Relaxed structures: Im-3m Mo(110) on P6/mmm SrPd5(10-10)

10 cells of Mo(110) on 3 of SrPd5(10-10), with [1-10] along [0001]; the film is strained by +2.6% and −1.4% in the plane and −0.3% along its normal. The learned potential PET-MAD placed the film on the substrate, for up to three pairs of terminations. DFT then relaxed up to 6 Å on each side of the interface, with the rest of the substrate held and the rest of the film rigid, and the same atoms of each slab alone.

The interface (Mo60Pd45Sr9), relaxed in r2SCAN+rVV10:
114
Lattice="4.3904 0 0 0 16.1621 0 0 0 38.4" pbc="T T F"
Pd 2.195 -0.001 6.727
Pd 2.195 5.386 6.727
Pd 2.195 10.773 6.727
Sr 0.002 2.695 6.872
Sr 0.002 8.082 6.872
Sr 0.002 13.469 6.872
Pd 0.001 -0.001 8.279
Pd 0.001 5.387 8.279
Pd 0.001 10.774 8.279
Pd 2.196 1.347 9.055
Pd 2.197 4.037 9.053
Pd 2.196 6.734 9.055
Pd 2.197 9.425 9.053
Pd 2.196 12.121 9.055
Pd 2.197 14.812 9.053
Pd 0.001 2.694 9.868
Pd 0.001 8.081 9.868
Pd 0.001 13.469 9.868
Sr 0.003 0.002 11.392
Pd 2.194 2.692 11.385
Sr 0.003 5.389 11.392
Pd 2.194 8.079 11.385
Sr 0.003 10.776 11.392
Pd 2.194 13.466 11.385
Pd 0 2.694 12.928
Pd 0 8.081 12.928
Pd 0 13.468 12.928
Pd 2.195 1.347 13.705
Pd 2.195 4.041 13.705
Pd 2.195 6.734 13.705
Pd 2.195 9.428 13.705
Pd 2.195 12.122 13.705
Pd 2.195 14.815 13.705
Pd 0.007 5.411 14.499
Pd 4.383 10.774 14.458
Pd 0.004 16.138 14.499
Sr 0.007 2.694 15.861
Sr 4.364 8.143 15.89
Sr 4.371 13.401 15.893
Pd 2.208 0.028 16.068
Pd 2.214 5.346 16.07
Pd 2.16 10.777 16.167
Pd 0.022 0.043 17.624
Pd 0.036 5.333 17.647
Pd 4.147 10.775 18.232
Pd 2.076 6.654 18.441
Pd 2.405 1.327 18.523
Pd 2.407 4.056 18.531
Pd 1.957 9.387 18.529
Pd 1.943 12.154 18.541
Pd 2.046 14.898 18.462
Pd 0.262 2.684 18.772
Pd 4.194 7.952 18.753
Pd 4.167 13.596 18.759
Mo 3.391 5.878 20.629
Mo 3.391 15.61 20.64
Mo 1.058 0.961 20.723
Mo 1.06 4.347 20.743
Mo 1.152 10.736 20.719
Mo 1.235 7.502 20.847
Mo 3.365 9.211 20.823
Mo 3.373 12.27 20.814
Mo 1.24 13.948 20.849
Mo 3.217 2.662 20.862
Mo 3.307 1.031 22.928
Mo 1.088 2.657 22.938
Mo 3.306 4.285 22.934
Mo 1.157 5.891 22.92
Mo 1.158 15.585 22.918
Mo 3.378 7.512 22.951
Mo 1.172 9.124 22.973
Mo 3.368 10.74 22.975
Mo 1.176 12.348 22.973
Mo 3.381 13.967 22.95
Mo 1.137 1.038 25.149
Mo 3.344 5.883 25.146
Mo 3.345 15.589 25.145
Mo 3.325 2.654 25.155
Mo 1.137 4.272 25.152
Mo 1.163 7.497 25.163
Mo 3.361 9.117 25.171
Mo 1.168 10.736 25.168
Mo 3.362 12.355 25.171
Mo 1.165 13.977 25.163
Mo 3.35 1.04 27.378
Mo 1.154 2.656 27.378
Mo 3.35 4.273 27.378
Mo 1.154 5.889 27.378
Mo 3.35 7.505 27.378
Mo 1.154 9.121 27.378
Mo 3.35 10.737 27.378
Mo 1.154 12.354 27.378
Mo 3.35 13.97 27.378
Mo 1.154 15.586 27.378
Mo 1.155 1.036 29.593
Mo 3.35 2.653 29.593
Mo 1.155 4.269 29.593
Mo 3.35 5.885 29.593
Mo 1.155 7.501 29.593
Mo 3.35 9.117 29.593
Mo 1.155 10.734 29.593
Mo 3.35 12.35 29.593
Mo 1.155 13.966 29.593
Mo 3.35 15.582 29.593
Mo 3.348 1.039 31.714
Mo 1.153 2.655 31.714
Mo 3.348 4.272 31.714
Mo 1.153 5.888 31.714
Mo 3.348 7.504 31.714
Mo 1.153 9.12 31.714
Mo 3.348 10.737 31.714
Mo 1.153 12.353 31.714
Mo 3.348 13.969 31.714
Mo 1.153 15.585 31.714

The strained slab of Im-3m Mo(110) alone (Mo60), relaxed in r2SCAN+rVV10:
60
Lattice="4.3904 0 0 0 16.1621 0 0 0 24" pbc="T T F"
Mo 1.143 1.032 6.538
Mo 3.336 2.65 6.537
Mo 1.142 4.264 6.537
Mo 3.338 5.879 6.537
Mo 1.143 7.495 6.538
Mo 3.337 9.112 6.538
Mo 1.142 10.729 6.538
Mo 3.337 12.346 6.538
Mo 1.143 13.963 6.538
Mo 3.338 15.581 6.538
Mo 3.337 1.034 8.656
Mo 1.141 2.65 8.656
Mo 3.337 4.267 8.657
Mo 1.142 5.883 8.657
Mo 3.338 7.5 8.657
Mo 1.141 9.116 8.657
Mo 3.337 10.732 8.657
Mo 1.141 12.347 8.657
Mo 3.338 13.963 8.657
Mo 1.142 15.579 8.657
Mo 1.142 1.033 10.876
Mo 3.337 2.65 10.877
Mo 1.143 4.265 10.877
Mo 3.337 5.882 10.877
Mo 1.143 7.498 10.877
Mo 3.337 9.115 10.877
Mo 1.143 10.73 10.876
Mo 3.337 12.347 10.877
Mo 1.143 13.963 10.877
Mo 3.337 15.58 10.877
Mo 3.337 1.035 13.104
Mo 1.142 2.652 13.104
Mo 3.337 4.268 13.104
Mo 1.142 5.884 13.104
Mo 3.337 7.5 13.104
Mo 1.142 9.116 13.104
Mo 3.337 10.733 13.104
Mo 1.142 12.349 13.104
Mo 3.337 13.965 13.104
Mo 1.142 15.581 13.104
Mo 1.143 1.032 15.319
Mo 3.338 2.648 15.319
Mo 1.143 4.264 15.319
Mo 3.338 5.88 15.319
Mo 1.143 7.497 15.319
Mo 3.338 9.113 15.319
Mo 1.143 10.729 15.319
Mo 3.338 12.345 15.319
Mo 1.143 13.961 15.319
Mo 3.338 15.578 15.319
Mo 3.336 1.035 17.439
Mo 1.14 2.651 17.439
Mo 3.336 4.267 17.439
Mo 1.14 5.883 17.439
Mo 3.336 7.499 17.439
Mo 1.14 9.116 17.439
Mo 3.336 10.732 17.439
Mo 1.14 12.348 17.439
Mo 3.336 13.964 17.439
Mo 1.14 15.58 17.439
